Relaxed structures from a DFT study of a proton bound to O at the 180° domain wall on (010) in polar orthorhombic (Pca21) Hf0.5Zr0.5O2

They can include metastable forms and reference structures, such as a clean host or a free molecule. Learned potentials proposed many of the starting structures, and made any amorphous part.

The defect with the wall at one place (HHf28O112Zr28, charge +1), relaxed in r2SCAN+rVV10:
169
Lattice="5.0629 5.2509 0 -5.0629 5.2509 0 0.001 0.0001 35.2089" pbc="T T T"
O -1.264 1.379 0.225
O -3.811 6.515 0.226
O 1.252 6.515 0.226
O -1.264 6.63 0.225
Hf 0.028 2.812 1.163
Zr -2.504 5.08 1.168
Zr 2.558 5.08 1.168
Hf 0.028 8.063 1.163
O -3.153 3.273 2.105
O 1.91 3.273 2.105
O -0.613 4.566 2.134
O -0.613 9.817 2.134
O -0.602 1.936 2.884
O -3.147 5.902 2.909
O 1.916 5.902 2.909
O -0.602 7.187 2.884
Hf 0.05 0.175 3.861
Hf 0.05 5.426 3.861
Zr -2.482 7.706 3.853
Zr 2.581 7.706 3.853
O -1.208 3.865 4.813
O -3.755 4.008 4.811
O 1.308 4.008 4.81
O -1.208 9.116 4.813
O 1.31 1.382 5.237
O -1.207 6.491 5.234
O 3.856 6.491 5.234
O 1.31 6.633 5.237
Hf 0.053 2.797 6.181
Zr -2.479 5.077 6.186
Zr 2.584 5.077 6.186
Hf 0.053 8.048 6.181
O -3.139 3.27 7.138
O 1.923 3.27 7.138
O -0.596 4.555 7.163
O -0.597 9.806 7.163
O -0.599 1.932 7.914
O -3.14 5.889 7.942
O 1.923 5.889 7.942
O -0.599 7.183 7.914
Hf 0.044 0.174 8.879
Hf 0.045 5.425 8.879
Zr -2.488 7.693 8.87
Zr 2.575 7.693 8.871
O 1.271 3.876 9.82
O -1.243 3.988 9.824
O 3.819 3.988 9.825
O 1.271 9.127 9.82
O 1.3 1.367 10.271
O -1.217 6.496 10.272
O 3.846 6.496 10.272
O 1.3 6.618 10.27
Hf 0.006 2.794 11.184
Zr -2.525 5.066 11.187
Zr 2.538 5.066 11.188
Hf 0.005 8.045 11.184
O -1.868 3.263 12.154
O 0.654 4.543 12.183
O -1.868 8.514 12.156
O 0.656 9.793 12.184
O 0.631 1.923 12.929
O 0.631 7.173 12.928
O -1.888 5.881 12.954
O 3.176 5.883 12.953
Hf -0.021 0.159 13.881
Hf -0.023 5.409 13.882
Zr -2.553 7.69 13.873
Zr 2.508 7.691 13.87
O 1.247 3.844 14.867
O -1.268 3.995 14.869
O 3.794 3.998 14.868
O 1.246 9.096 14.869
O -1.287 1.378 15.277
O -3.834 6.463 15.281
O 1.231 6.462 15.275
O -1.286 6.63 15.279
Hf -0.019 2.772 16.207
Zr -2.546 5.065 16.218
Zr 2.52 5.072 16.208
Hf -0.013 8.025 16.206
O -1.845 3.281 17.223
O 0.688 4.503 17.236
O -1.843 8.537 17.223
O 0.676 9.759 17.251
O 0.647 1.897 17.95
O 0.657 7.151 17.932
O -1.87 5.901 17.96
O 3.192 5.9 17.968
Hf -0.046 0.143 18.903
Hf -0.02 5.394 18.879
Zr -2.586 7.708 18.887
Zr 2.494 7.693 18.915
O 1.224 3.821 19.922
O -1.27 4.006 19.887
O 3.773 4.018 19.924
O 1.231 9.075 19.963
O -1.31 1.388 20.334
O 1.195 6.442 20.289
O -1.31 6.633 20.278
O -3.872 6.422 20.353
Zr -2.468 5.084 21.23
Hf -0.073 7.97 21.228
Hf -0.047 2.801 21.279
Zr 2.466 5.077 21.293
H -4.821 5.364 21.693
O -1.916 3.317 22.247
O 3.16 3.285 22.248
O 0.601 4.556 22.276
O 0.535 9.875 22.255
O 0.595 1.897 22.991
O -1.891 5.938 22.974
O 3.167 5.931 23.013
O 0.632 7.22 22.957
Hf -0.067 5.441 23.993
Zr -2.604 7.732 23.976
Zr 2.472 7.729 23.982
Hf -0.099 0.225 24.137
O 1.175 3.873 24.944
O -1.334 4.046 24.944
O 1.172 9.146 24.909
O 3.711 4.046 24.97
O 1.195 6.509 25.335
O -1.323 6.67 25.328
O 1.198 1.273 25.387
O -1.325 1.417 25.376
Hf -0.07 8.061 26.339
Hf -0.062 2.831 26.357
Zr -2.587 5.103 26.352
Zr 2.44 5.099 26.367
O -1.914 3.309 27.288
O 3.152 3.302 27.296
O 0.606 4.568 27.32
O 0.611 9.816 27.298
O 0.619 1.935 28.031
O -1.886 5.941 28.041
O 3.168 5.935 28.05
O 0.631 7.177 28.012
Hf -0.049 0.184 29.039
Zr -2.583 7.727 29.042
Zr 2.483 7.726 29.039
Hf -0.052 5.443 29.055
O 1.2 3.876 29.98
O -1.316 4.034 29.978
O 3.748 4.033 29.98
O 1.2 9.124 29.975
O -1.302 1.401 30.392
O -3.849 6.499 30.391
O 1.214 6.506 30.392
O -1.303 6.653 30.393
Hf -0.05 2.811 31.371
Zr -2.583 5.092 31.379
Zr 2.482 5.094 31.379
Hf -0.049 8.066 31.372
O -1.915 3.283 32.302
O 3.149 3.285 32.303
O 0.606 4.573 32.328
O 0.607 9.823 32.329
O 0.628 1.942 33.074
O -1.893 5.909 33.103
O 3.17 5.909 33.104
O 0.627 7.193 33.075
Hf -0.016 0.19 34.069
Hf -0.016 5.44 34.068
Zr -2.546 7.71 34.063
Zr 2.517 7.71 34.063
O -1.236 3.887 34.983
O -3.784 4.008 34.987
O 1.279 4.008 34.987
O -1.236 9.139 34.983

The defect with the wall at one place (HHf28O112Zr28, charge +1), relaxed in r2SCAN+rVV10:
169
Lattice="5.0629 5.2509 0 -5.0629 5.2509 0 0.001 0.0001 35.2089" pbc="T T T"
O -1.249 1.382 0.223
O -3.798 6.508 0.223
O 1.265 6.508 0.224
O -1.25 6.631 0.221
Hf 0.048 2.809 1.127
Zr -2.49 5.082 1.131
Zr 2.575 5.08 1.135
Hf 0.042 8.06 1.13
O -3.149 3.284 2.106
O 1.922 3.279 2.106
O -0.61 4.556 2.136
O -0.599 9.815 2.129
O -0.573 1.948 2.885
O -3.121 5.903 2.907
O 1.938 5.905 2.899
O -0.583 7.197 2.882
Hf 0.078 0.177 3.826
Hf 0.065 5.43 3.823
Zr -2.464 7.706 3.826
Zr 2.614 7.714 3.808
O -1.209 3.876 4.833
O -3.738 4.025 4.824
O 1.31 4.017 4.799
O -1.193 9.123 4.81
O -1.176 1.229 5.223
O -1.175 6.486 5.237
O 1.345 6.652 5.215
O -3.723 6.636 5.251
Zr 2.583 5.099 6.142
Hf 0.089 8.048 6.121
Hf 0.055 2.791 6.157
Zr -2.458 5.086 6.201
O 1.915 3.289 7.108
O -3.154 3.318 7.166
O -0.616 4.529 7.204
O -0.664 9.732 7.212
O -0.59 1.892 7.875
O 1.919 5.895 7.914
O -0.541 7.155 7.871
O -3.14 5.965 8.024
Zr -2.306 7.788 8.742
Hf 0.069 0.137 8.83
Hf 0.083 5.383 8.896
Zr 2.603 7.683 8.88
O 1.376 3.912 9.824
O -3.684 3.952 9.837
O -1.138 3.842 9.876
O -1.128 9.108 9.874
O -1.256 6.486 10.229
O 3.855 6.477 10.214
O 1.31 6.571 10.275
O -3.926 6.335 10.647
H 0.484 0.56 11.215
Zr 2.64 5.075 11.239
Hf 0.115 8.017 11.229
Hf 0.104 2.869 11.278
Zr -2.359 4.992 11.292
O -3.055 3.222 12.188
O 2.001 3.263 12.179
O -0.496 4.567 12.237
O -0.442 9.869 12.162
O -0.513 1.91 12.943
O -0.527 7.177 12.941
O -3.002 5.848 13.041
O 2.001 5.885 12.971
Zr -2.403 7.685 13.948
Hf -4.914 5.404 13.985
Hf 0.141 5.429 13.995
Zr 2.671 7.687 13.963
O -1.115 3.852 14.893
O -3.663 3.993 14.907
O 1.399 4.007 14.899
O -1.114 9.103 14.877
O -1.131 1.224 15.306
O -1.129 6.488 15.319
O -3.684 6.629 15.318
O 1.386 6.628 15.31
Hf 0.129 2.788 16.296
Zr -2.401 5.071 16.305
Zr 2.663 5.068 16.304
Hf 0.127 8.04 16.296
O -3.089 3.277 17.243
O 1.975 3.275 17.24
O -0.547 4.538 17.265
O -0.548 9.787 17.261
O -0.562 1.903 17.974
O -3.104 5.907 18.002
O 1.957 5.908 17.998
O -0.56 7.158 17.98
Hf 0.113 0.162 18.992
Hf 0.112 5.414 18.993
Zr -2.418 7.7 18.988
Zr 2.644 7.7 18.988
O -1.141 3.851 19.931
O -3.687 4.009 19.93
O 1.376 4.008 19.929
O -1.14 9.103 19.93
O -1.149 1.228 20.343
O -1.15 6.48 20.345
O -3.697 6.63 20.345
O 1.367 6.63 20.346
Hf 0.112 2.792 21.317
Zr -2.42 5.072 21.326
Zr 2.643 5.073 21.326
Hf 0.112 8.043 21.317
O -3.088 3.266 22.255
O 1.975 3.266 22.255
O -0.544 4.553 22.28
O -0.544 9.804 22.28
O -0.565 1.927 23.026
O -0.564 7.178 23.027
O -3.105 5.892 23.056
O 1.958 5.892 23.056
Hf 0.079 0.176 24.014
Hf 0.079 5.426 24.014
Zr -2.454 7.696 24.009
Zr 2.609 7.696 24.01
O 1.3 3.877 24.936
O -1.216 3.996 24.938
O 3.847 3.996 24.938
O 1.3 9.128 24.936
O -1.188 1.252 25.388
O -1.189 6.503 25.388
O -3.736 6.621 25.385
O 1.327 6.62 25.385
Hf 0.033 2.803 26.317
Zr -2.497 5.071 26.323
Zr 2.566 5.071 26.323
Hf 0.033 8.054 26.317
O -1.848 3.268 27.266
O -4.389 4.559 27.294
O 0.674 4.559 27.294
O -1.848 8.518 27.266
O 0.66 1.933 28.045
O 0.66 7.184 28.045
O -1.86 5.897 28.07
O 3.203 5.898 28.07
Hf 0.007 0.174 29.015
Hf 0.007 5.425 29.014
Zr -2.524 7.704 29.008
Zr 2.539 7.704 29.008
O 1.267 3.866 29.974
O -1.25 4.008 29.971
O 3.813 4.008 29.97
O 1.267 9.117 29.974
O -1.255 1.384 30.397
O -3.801 6.492 30.395
O 1.262 6.491 30.395
O -1.255 6.635 30.397
Hf 0.003 2.801 31.335
Zr -2.528 5.08 31.341
Zr 2.535 5.081 31.341
Hf 0.003 8.052 31.334
O -1.867 3.277 32.299
O 0.651 4.56 32.324
O -1.867 8.527 32.297
O 0.65 9.811 32.323
O 0.651 1.94 33.075
O -1.872 5.896 33.102
O 3.191 5.896 33.103
O 0.651 7.191 33.074
Hf 0.006 0.183 34.032
Hf 0.008 5.435 34.032
Zr -2.523 7.703 34.024
Zr 2.54 7.703 34.026
O -1.221 3.89 34.982
O -3.769 3.999 34.983
O 1.294 3.999 34.984
O -1.221 9.138 34.979

The defect with the wall at one place (HHf28O112Zr28, charge +1), relaxed in r2SCAN+rVV10:
169
Lattice="5.0629 5.2509 0 -5.0629 5.2509 0 0.001 0.0001 35.2089" pbc="T T T"
O -1.268 1.37 0.227
O -3.814 6.5 0.228
O 1.248 6.5 0.228
O -1.268 6.621 0.227
Hf 0.028 2.799 1.147
Hf 0.028 8.05 1.146
Zr -2.505 5.068 1.15
Zr 2.557 5.068 1.15
O 1.908 3.264 2.107
O -0.615 4.551 2.135
O 1.908 8.515 2.107
O -0.615 9.802 2.136
O -0.594 1.928 2.886
O -3.139 5.888 2.91
O 1.924 5.888 2.91
O -0.594 7.178 2.886
Hf 0.057 0.164 3.843
Hf 0.058 5.416 3.845
Zr -2.474 7.694 3.834
Zr 2.588 7.694 3.835
O -1.207 3.856 4.815
O -3.753 3.997 4.81
O 1.31 3.996 4.813
O -1.206 9.106 4.816
O 1.323 1.372 5.239
O -1.195 6.477 5.236
O 3.869 6.479 5.235
O 1.322 6.623 5.239
Hf 0.06 2.785 6.162
Zr -2.474 5.067 6.169
Zr 2.594 5.067 6.17
Hf 0.06 8.037 6.166
O -3.128 3.26 7.134
O 1.927 3.265 7.141
O -0.596 4.537 7.167
O -0.582 9.795 7.166
O -0.578 1.923 7.916
O 1.94 5.875 7.945
O -0.587 7.173 7.912
O -3.122 5.875 7.952
Zr 2.6 7.688 8.849
Hf 0.062 0.165 8.87
Hf 0.055 5.413 8.857
Zr -2.48 7.683 8.855
O 1.282 3.866 9.827
O -1.214 3.968 9.842
O 3.831 3.975 9.811
O 1.298 9.118 9.808
O 1.316 1.372 10.297
O -1.2 6.486 10.268
O 3.864 6.487 10.279
O 1.315 6.613 10.258
Zr 2.533 5.067 11.14
Hf 0.017 2.794 11.209
Zr -2.503 5.065 11.179
Hf 0.028 8.03 11.152
O 0.634 9.807 12.124
O -1.861 3.263 12.169
O 0.656 4.531 12.186
O -1.836 8.545 12.152
O -1.895 5.905 12.945
O 3.137 5.888 12.939
O 0.643 7.198 12.926
O 0.646 1.891 13.036
Hf 4.935 5.352 13.784
Zr -2.528 7.73 13.834
Hf -0.002 5.44 13.905
Zr 2.522 7.726 13.9
O 1.218 9.221 14.835
O 1.216 3.927 14.853
O -1.3 4.009 14.873
O 3.754 3.995 14.864
O -1.234 6.624 15.245
O -1.173 1.369 15.255
O 1.283 6.555 15.291
O 1.463 1.55 15.669
Zr 2.498 5.106 16.24
H -2.93 7.323 16.227
Hf -0.037 8.051 16.241
Hf -0.091 2.88 16.297
Zr -2.547 4.999 16.293
O 3.061 3.207 17.142
O -1.961 3.256 17.212
O 0.579 4.611 17.225
O 0.584 9.827 17.21
O 0.512 1.991 18.038
O -1.949 5.918 17.985
O 3.127 5.895 17.979
O 0.578 7.2 17.961
Hf -0.066 0.188 18.96
Hf -0.075 5.441 18.977
Zr -2.616 7.723 18.996
Zr 2.457 7.698 19.001
O 1.181 3.88 19.921
O -1.337 4.02 19.901
O 3.725 4.019 19.89
O 1.183 9.116 19.91
O -1.324 1.383 20.333
O -3.861 6.493 20.326
O 1.195 6.495 20.317
O -1.321 6.648 20.322
Hf -0.067 2.803 21.307
Zr -2.597 5.088 21.316
Zr 2.468 5.086 21.319
Hf -0.067 8.058 21.307
O 3.154 3.294 22.248
O -1.91 3.291 22.25
O 0.611 4.55 22.282
O 0.611 9.803 22.279
O 0.623 1.919 22.985
O -1.895 5.925 23.011
O 3.165 5.922 23.017
O 0.625 7.169 22.981
Hf -0.055 0.175 24.005
Hf -0.054 5.426 24.004
Zr -2.587 7.715 23.999
Zr 2.477 7.715 23.999
O -1.319 4.026 24.948
O 3.744 4.025 24.947
O 1.197 9.11 24.949
O 1.197 3.858 24.951
O -1.308 1.399 25.356
O -3.854 6.486 25.351
O 1.208 6.486 25.351
O -1.309 6.65 25.354
Hf -0.051 2.799 26.334
Zr -2.583 5.088 26.341
Zr 2.479 5.088 26.341
Hf -0.051 8.05 26.334
O -1.891 3.292 27.291
O 3.172 3.292 27.291
O 0.63 4.546 27.317
O 0.63 9.797 27.317
O 0.639 1.915 28.021
O -1.88 5.92 28.048
O 3.182 5.92 28.049
O 0.639 7.167 28.021
Hf -0.039 0.172 29.03
Hf -0.039 5.423 29.03
Zr -2.571 7.71 29.023
Zr 2.492 7.71 29.023
O 1.216 3.859 29.982
O -1.3 4.017 29.98
O 3.763 4.017 29.98
O 1.216 9.11 29.982
O -1.298 1.388 30.395
O -3.844 6.487 30.392
O 1.218 6.487 30.392
O -1.298 6.639 30.395
Hf -0.04 2.798 31.355
Zr -2.572 5.08 31.361
Zr 2.491 5.08 31.361
Hf -0.04 8.049 31.355
O -1.904 3.273 32.305
O 0.615 4.556 32.33
O -1.904 8.524 32.305
O 0.615 9.807 32.33
O 0.627 1.932 33.077
O -1.894 5.894 33.105
O 3.169 5.894 33.105
O 0.627 7.183 33.077
Zr -2.546 7.696 34.045
Zr 2.517 7.696 34.045
Hf -0.016 0.177 34.052
Hf -0.016 5.428 34.052
O -1.239 3.878 34.985
O -3.787 3.993 34.988
O 1.276 3.993 34.988
O -1.239 9.129 34.985

The defect with the wall at one place (HHf28O112Zr28, charge +1), relaxed in r2SCAN+rVV10:
169
Lattice="5.0629 5.2509 0 -5.0629 5.2509 0 0.001 0.0001 35.2089" pbc="T T T"
O -1.277 1.374 0.225
O -3.825 6.505 0.229
O 1.238 6.505 0.229
O -1.277 6.625 0.225
Hf 0.015 2.806 1.146
Hf 0.016 8.057 1.145
Zr -2.517 5.076 1.152
Zr 2.546 5.077 1.151
O 1.89 3.276 2.11
O -0.631 4.558 2.138
O 1.89 8.526 2.11
O -0.631 9.809 2.138
O -0.614 1.939 2.885
O -3.157 5.9 2.91
O 1.907 5.9 2.91
O -0.614 7.19 2.884
Hf 0.038 0.178 3.842
Hf 0.039 5.429 3.843
Zr -2.492 7.709 3.835
Zr 2.57 7.709 3.836
O -1.228 3.868 4.823
O -3.774 4.018 4.819
O 1.289 4.017 4.821
O -1.228 9.119 4.822
O 1.301 1.397 5.235
O -1.215 6.488 5.233
O 3.849 6.489 5.235
O 1.301 6.65 5.235
Hf 0.035 2.801 6.167
Zr -2.501 5.092 6.172
Zr 2.565 5.091 6.176
Hf 0.031 8.053 6.168
O 1.874 3.301 7.166
O -0.655 4.539 7.194
O 1.868 8.556 7.167
O -0.645 9.798 7.192
O -0.627 1.933 7.904
O -3.175 5.92 7.928
O 1.886 5.923 7.921
O -0.637 7.181 7.898
Hf 0.049 0.176 8.868
Hf 0.036 5.431 8.859
Zr -2.492 7.713 8.862
Zr 2.583 7.723 8.851
O 1.285 4.024 9.843
O -1.233 3.877 9.873
O -3.763 4.032 9.87
O -1.221 9.118 9.856
O 1.317 1.394 10.29
O -1.201 6.488 10.269
O 3.861 6.489 10.262
O 1.316 6.657 10.257
Hf 0.039 2.805 11.196
Zr -2.479 5.094 11.234
Zr 2.561 5.102 11.179
Hf 0.054 8.044 11.176
O -3.17 3.312 12.204
O 1.909 3.291 12.156
O -0.624 4.553 12.228
O -0.648 9.787 12.214
O -0.591 1.922 12.932
O -0.587 7.193 12.928
O 1.934 5.907 12.959
O -3.158 5.929 13.07
Zr -2.415 7.757 13.831
Hf 0.031 0.125 13.85
Hf 0.076 5.41 13.926
Zr 2.607 7.707 13.892
O 1.275 3.898 14.842
O -1.235 3.958 14.873
O 3.833 3.974 14.87
O 1.28 9.17 14.868
O -1.091 1.225 15.3
O -1.147 6.453 15.299
O 1.373 6.65 15.306
O -3.508 6.825 15.615
Zr 2.558 5.085 16.237
H -2.861 7.355 16.216
Hf 0.023 8.024 16.246
Hf -0.039 2.849 16.305
Zr -2.48 4.975 16.283
O -1.98 8.413 17.117
O -1.9 3.22 17.213
O 0.615 4.585 17.211
O 0.628 9.794 17.219
O 0.568 1.947 18.023
O -1.917 5.879 18.003
O 3.159 5.854 17.99
O 0.612 7.173 17.977
Hf -0.023 0.152 18.962
Hf -0.037 5.41 18.977
Zr -2.573 7.685 18.995
Zr 2.494 7.669 19.001
O 1.219 3.849 19.913
O -1.298 3.988 19.904
O 3.765 3.983 19.884
O 1.223 9.088 19.915
O -1.285 1.354 20.331
O -3.823 6.468 20.325
O 1.233 6.466 20.322
O -1.282 6.615 20.328
Hf -0.032 2.778 21.304
Zr -2.561 5.06 21.316
Zr 2.504 5.057 21.315
Hf -0.031 8.03 21.306
O -1.877 8.518 22.246
O -1.876 3.265 22.252
O 0.643 4.526 22.28
O 0.64 9.779 22.278
O 0.652 1.895 22.985
O -1.869 5.902 23.013
O 3.191 5.9 23.015
O 0.652 7.145 22.984
Hf -0.029 0.153 24.003
Hf -0.029 5.403 24.002
Zr -2.562 7.694 23.998
Zr 2.501 7.694 23.999
O -1.297 4.007 24.947
O 3.766 4.006 24.946
O 1.22 9.09 24.949
O 1.22 3.839 24.95
O -1.286 1.379 25.355
O -3.833 6.468 25.351
O 1.23 6.467 25.351
O -1.286 6.63 25.354
Hf -0.032 2.783 26.332
Zr -2.563 5.07 26.34
Zr 2.5 5.07 26.34
Hf -0.032 8.034 26.331
O -1.874 3.276 27.29
O 0.645 4.531 27.317
O -1.874 8.527 27.29
O 0.645 9.783 27.316
O 0.652 1.902 28.021
O -1.869 5.908 28.048
O 3.194 5.908 28.048
O 0.652 7.153 28.021
Hf -0.029 0.161 29.027
Hf -0.029 5.412 29.028
Zr -2.562 7.7 29.022
Zr 2.501 7.7 29.022
O 1.223 3.85 29.982
O -1.294 4.009 29.979
O 3.769 4.009 29.979
O 1.223 9.101 29.982
O -1.292 1.38 30.394
O -3.839 6.479 30.392
O 1.224 6.48 30.392
O -1.292 6.631 30.394
Hf -0.037 2.793 31.352
Zr -2.568 5.074 31.36
Zr 2.495 5.074 31.36
Hf -0.037 8.044 31.352
O -1.903 3.269 32.305
O 0.615 4.554 32.329
O -1.903 8.52 32.305
O 0.614 9.805 32.329
O 0.624 1.93 33.076
O -1.899 5.893 33.105
O 3.164 5.893 33.105
O 0.624 7.181 33.076
Hf -0.022 0.177 34.049
Hf -0.023 5.428 34.049
Zr -2.553 7.698 34.044
Zr 2.51 7.698 34.044
O -1.249 3.882 34.987
O -3.796 3.996 34.988
O 1.267 3.996 34.988
O -1.249 9.133 34.987

The defect with the wall at one place (HHf28O112Zr28, charge +1), relaxed in r2SCAN+rVV10:
169
Lattice="5.0629 5.2509 0 -5.0629 5.2509 0 0.001 0.0001 35.2089" pbc="T T T"
O -1.216 1.371 0.219
O -3.763 6.502 0.222
O 1.3 6.502 0.222
O -1.216 6.622 0.219
Hf 0.077 2.802 1.14
Zr -2.455 5.071 1.145
Zr 2.608 5.072 1.145
Hf 0.078 8.053 1.14
O -3.108 3.268 2.097
O 1.955 3.268 2.097
O -0.567 4.554 2.126
O -0.567 9.805 2.125
O -0.55 1.932 2.874
O -3.093 5.893 2.898
O 1.97 5.892 2.899
O -0.549 7.183 2.874
Hf 0.101 0.17 3.833
Hf 0.102 5.421 3.834
Zr -2.43 7.701 3.825
Zr 2.633 7.7 3.827
O -1.163 3.858 4.806
O -3.71 4.008 4.804
O 1.353 4.007 4.805
O -1.163 9.109 4.805
O -1.153 1.229 5.219
O -1.154 6.478 5.218
O -3.7 6.639 5.219
O 1.363 6.639 5.221
Hf 0.097 2.789 6.153
Zr -2.437 5.082 6.158
Zr 2.63 5.079 6.162
Hf 0.094 8.042 6.155
O 1.931 3.291 7.149
O -3.133 3.293 7.152
O -0.592 4.525 7.176
O -0.583 9.783 7.175
O -0.57 1.912 7.881
O -3.11 5.907 7.902
O 1.951 5.908 7.901
O -0.571 7.165 7.876
Hf 0.105 5.414 8.841
Zr -2.423 7.707 8.842
Zr 2.654 7.71 8.831
Hf 0.114 0.166 8.854
O -1.152 3.844 9.849
O 1.352 4.021 9.837
O -1.155 9.109 9.842
O -3.698 4.023 9.861
O -1.128 6.473 10.242
O -3.683 6.657 10.233
O 1.387 6.656 10.226
O -1.133 1.212 10.261
Hf 0.128 8.036 11.143
Hf 0.099 2.784 11.179
Zr -2.408 5.092 11.215
Zr 2.607 5.098 11.18
O -3.172 3.323 12.244
O 1.891 3.311 12.18
O -0.589 4.502 12.254
O -0.69 9.695 12.263
O -0.538 1.891 12.933
O -3.094 5.921 12.902
O 1.965 5.94 12.922
O -0.513 7.132 12.873
Zr -2.229 7.816 13.762
Hf -4.941 5.312 13.858
Hf 0.138 5.407 13.927
Zr 2.673 7.715 13.907
H 0.571 2.16 14.227
O 1.198 1.75 14.913
O -1.071 3.788 14.943
O 1.451 4.179 14.922
O -1.058 9.07 14.919
O -3.624 4.16 14.971
O 3.946 6.408 15.282
O -1.22 6.459 15.266
O 1.363 6.747 15.269
Zr -2.317 5.041 16.35
Zr 2.669 5.132 16.297
Hf 0.133 8.057 16.327
Hf 0.127 2.83 16.405
O 1.959 3.276 17.226
O -3.089 3.277 17.272
O -0.552 4.544 17.308
O -0.584 9.779 17.299
O -3.225 5.972 17.89
O -0.637 1.91 18.006
O 1.901 5.917 18.019
O -0.617 7.14 17.978
Hf 0.054 0.166 19.008
Zr -2.462 7.71 18.991
Zr 2.585 7.692 19.028
Hf 0.082 5.444 19.055
O 1.287 3.873 19.914
O -1.233 4.008 19.921
O 3.826 3.993 19.926
O 1.28 9.134 19.913
O -3.739 6.611 20.324
O -1.201 1.249 20.374
O -1.206 6.517 20.364
O 1.311 6.619 20.381
Hf 0.026 2.796 21.316
Zr -2.507 5.074 21.332
Zr 2.561 5.063 21.342
Hf 0.021 8.061 21.331
O -1.853 3.263 22.242
O -4.394 4.563 22.274
O 0.667 4.557 22.271
O -1.851 8.517 22.255
O 0.678 1.919 23.007
O -1.846 5.9 23.044
O 0.667 7.178 23.024
O 3.213 5.9 23.05
Hf 0.015 0.17 24.023
Hf 0.017 5.419 24.018
Zr -2.515 7.701 24.02
Zr 2.546 7.706 24.014
O 1.267 3.855 24.952
O -1.249 4.011 24.951
O 3.815 4.011 24.953
O 1.267 9.109 24.953
O -1.235 1.386 25.368
O -3.783 6.484 25.365
O 1.281 6.483 25.367
O -1.236 6.634 25.37
Hf 0.017 2.794 26.342
Zr 2.549 5.079 26.349
Hf 0.018 8.044 26.342
Zr -2.514 5.078 26.35
O -1.83 3.283 27.292
O -4.372 4.542 27.318
O 0.691 4.543 27.318
O -1.83 8.533 27.292
O 0.699 1.911 28.028
O 0.699 7.163 28.029
O -1.821 5.912 28.056
O 3.242 5.913 28.055
Hf 0.023 0.167 29.035
Hf 0.023 5.418 29.036
Zr -2.509 7.705 29.029
Zr 2.554 7.705 29.03
O 1.276 3.856 29.98
O -1.24 4.011 29.978
O 3.823 4.011 29.978
O 1.276 9.107 29.98
O -1.236 1.382 30.396
O -3.783 6.485 30.394
O 1.28 6.485 30.395
O -1.236 6.633 30.397
Hf 0.018 2.796 31.355
Zr -2.513 5.076 31.362
Zr 2.55 5.076 31.362
Hf 0.018 8.047 31.355
O -1.85 3.269 32.3
O 0.668 4.557 32.325
O -1.851 8.52 32.3
O 0.668 9.808 32.325
O 0.68 1.931 33.074
O -1.842 5.892 33.102
O 3.221 5.892 33.102
O 0.68 7.182 33.074
Hf 0.037 0.177 34.049
Hf 0.037 5.428 34.049
Zr -2.493 7.697 34.043
Zr 2.57 7.697 34.043
O -1.187 3.878 34.977
O -3.734 3.995 34.98
O 1.328 3.995 34.98
O -1.187 9.129 34.977
